Relaxed point defects in Ni6SiS2 (I-4m2)

Each is one defect in a periodic cell, named by the atoms that it adds and removes. Nearby atoms may have rearranged, and its site needn't be the most stable one. Unless it was free, the lattice is the bulk crystal's, which may come from another functional.

One S vacancy (Ni54S17Si9, net moment 2.1 μB), relaxed in r2SCAN:
80
Lattice="10.6094 0 0 -5.3047 -5.3047 8.6901 0 -21.2187 17.3803" pbc="T T T"
Ni 0 -1.769 1.627
Ni 3.508 -1.759 1.692
Ni 7.101 -1.759 1.692
S 3.541 -3.541 3.061
S 7.069 -3.541 3.061
S 0 -3.426 3.088
Ni 3.52 -5.305 4.366
Ni 7.089 -5.305 4.366
S 1.732 -5.305 5.637
S 5.305 -5.305 5.64
S 8.877 -5.305 5.637
Ni 1.756 -7.076 6.974
Ni 5.305 -7.082 6.99
Ni 8.854 -7.076 6.974
Ni 3.537 -5.305 7.004
Ni 7.072 -5.305 7.004
Ni 0 -5.305 7.073
Si 0 -10.609 8.715
Ni 5.305 -8.882 8.673
Ni 1.805 -8.838 8.702
Ni 8.804 -8.838 8.702
Si -3.548 -7.061 8.701
Si 0 -7.061 8.718
Si 3.548 -7.061 8.701
Ni 0 -12.39 10.39
Ni 3.548 -12.379 10.42
Ni 7.062 -12.379 10.42
Ni -1.78 -10.609 10.372
Ni 1.78 -10.609 10.372
Ni 5.305 -10.609 10.399
Ni -3.548 -8.839 10.42
Ni 0 -8.829 10.39
Ni 3.548 -8.839 10.42
S 5.305 -12.488 11.778
S -1.764 -12.373 11.751
S 1.764 -12.373 11.751
Ni 5.305 -14.655 12.752
Ni 1.817 -14.135 13.045
Ni 8.793 -14.135 13.045
Ni 5.305 -10.609 12.969
S 3.626 -14.17 14.291
S 6.984 -14.17 14.291
S 0 -14.141 14.298
Ni 0 -15.914 15.625
Ni 1.781 -17.678 15.677
Ni 8.828 -17.678 15.677
Ni 3.552 -15.914 15.674
Ni 7.057 -15.914 15.674
Ni -1.781 -14.15 15.677
Ni 1.781 -14.15 15.677
Ni 5.305 -17.69 15.79
Ni 5.305 -14.138 15.79
Ni 0 -21.219 17.418
Ni 3.478 -21.219 17.403
Ni 7.131 -21.219 17.403
Si -1.757 -19.463 17.391
Si 1.757 -19.463 17.391
Si 5.305 -19.462 17.408
Ni -3.499 -17.685 17.392
Ni 3.499 -17.685 17.392
Ni 0 -17.641 17.364
Si -1.754 -15.914 17.378
Si 1.754 -15.914 17.378
Ni 0 -19.45 19.008
Ni 5.305 -21.219 19.078
Ni -3.508 -19.459 19.072
Ni 3.508 -19.459 19.072
Ni -1.68 -21.219 19.234
Ni 1.68 -21.219 19.234
S -3.507 -21.219 20.448
S 3.507 -21.219 20.448
Ni 0 -22.477 21.442
Ni -3.488 -22.997 21.735
Ni 3.488 -22.997 21.735
S -1.679 -22.963 22.981
S 1.679 -22.963 22.981
S 5.305 -22.992 22.988
Ni -1.756 -24.752 24.354
Ni 1.756 -24.752 24.354
Ni 5.305 -24.747 24.371
